Relaxed structures: In0.1875Ga0.8125As0.3125Sb0.6875/Al0.75Ga0.25Sb on InAs(001)

Each layer is strained to the substrate's lattice, and an alloy is one quasirandom cell.

A superlattice of the two layers (Al19As6Ga25In4Sb42), relaxed in r2SCAN:
96
Lattice="8.6069 0 0 0 8.6069 0 0 0 36.6636" pbc="T T T"
In 0.025 0.031 0.739
Ga 4.298 4.302 0.688
Ga 4.284 8.604 0.717
Ga 0.006 4.27 0.765
Sb 6.415 4.286 2.248
Sb 6.356 0.017 2.309
Sb 2.194 4.279 2.275
Sb 2.256 0.022 2.388
Ga 6.327 2.16 3.831
Ga 2.191 6.418 3.821
Ga 6.418 6.446 3.764
Ga 2.288 2.187 3.915
As 4.354 2.15 5.342
Sb 8.568 2.219 5.256
Sb 8.582 6.391 5.258
Sb 4.331 6.457 5.357
Ga 4.414 4.199 6.74
Ga 4.339 0.103 6.821
Ga 8.468 4.304 6.836
In 8.582 0.004 6.93
Sb 2.18 4.222 8.148
As 2.288 0.095 8.245
As 6.394 4.301 8.241
As 6.324 0 8.338
Ga 6.407 2.176 9.603
Ga 2.205 2.091 9.667
Ga 6.319 6.432 9.673
In 2.29 6.521 9.73
Sb 8.594 2.202 11.076
Sb 4.326 2.158 11.215
Sb 8.503 6.389 11.177
As 4.418 6.457 11.276
Ga 8.597 4.256 12.715
Ga 4.336 4.394 12.665
Ga 4.366 8.524 12.67
In 8.569 0.035 12.789
Sb 2.186 4.307 14.207
Sb 6.439 4.282 14.255
Sb 2.29 8.602 14.292
Sb 6.332 0.013 14.393
Ga 2.296 2.176 15.803
Ga 2.176 6.431 15.766
Ga 6.442 6.415 15.801
Ga 6.318 2.187 15.875
Sb 0.02 2.156 17.235
As 4.288 2.19 17.321
Sb 4.298 6.421 17.322
Sb 0.015 6.451 17.283
Al 4.298 0.114 18.716
Al 0.009 0.017 18.801
Ga 4.293 4.21 18.782
Al 0.013 4.286 18.808
Sb 2.179 0.021 20.322
Sb 6.43 0.025 20.305
Sb 2.169 4.28 20.347
Sb 6.44 4.277 20.323
Al 6.427 6.459 21.844
Al 2.157 2.144 21.906
Al 6.45 2.146 21.895
Al 2.179 6.46 21.864
Sb 8.604 2.149 23.435
Sb 4.309 6.457 23.444
Sb 8.599 6.457 23.382
Sb 4.306 2.149 23.454
Ga 4.306 -0.001 24.984
Ga 4.306 4.304 24.981
Al 8.602 4.314 24.959
Al 8.602 8.596 24.964
Sb 6.45 0.001 26.521
Sb 2.153 4.309 26.51
Sb 6.451 4.302 26.52
Sb 2.154 8.601 26.511
Al 2.152 2.152 28.056
Ga 6.446 2.151 28.058
Al 2.154 6.455 28.066
Al 6.448 6.455 28.069
Sb 4.308 2.145 29.609
Sb 8.595 2.15 29.599
Sb 4.302 6.462 29.617
Sb 8.604 6.456 29.614
Ga 4.307 4.304 31.127
Al 8.599 0.003 31.164
Al 8.597 4.299 31.157
Al 4.307 8.605 31.184
Sb 2.174 4.303 32.672
Sb 6.427 4.307 32.693
Sb 2.142 8.605 32.724
Sb 6.461 8.601 32.739
Al 2.173 2.173 34.244
Al 6.43 2.169 34.261
Al 2.155 6.432 34.257
Al 6.447 6.435 34.283
Sb 4.294 2.143 35.833
Sb 0.006 2.25 35.75
Sb 0.009 6.357 35.81
Sb 4.29 6.459 35.832
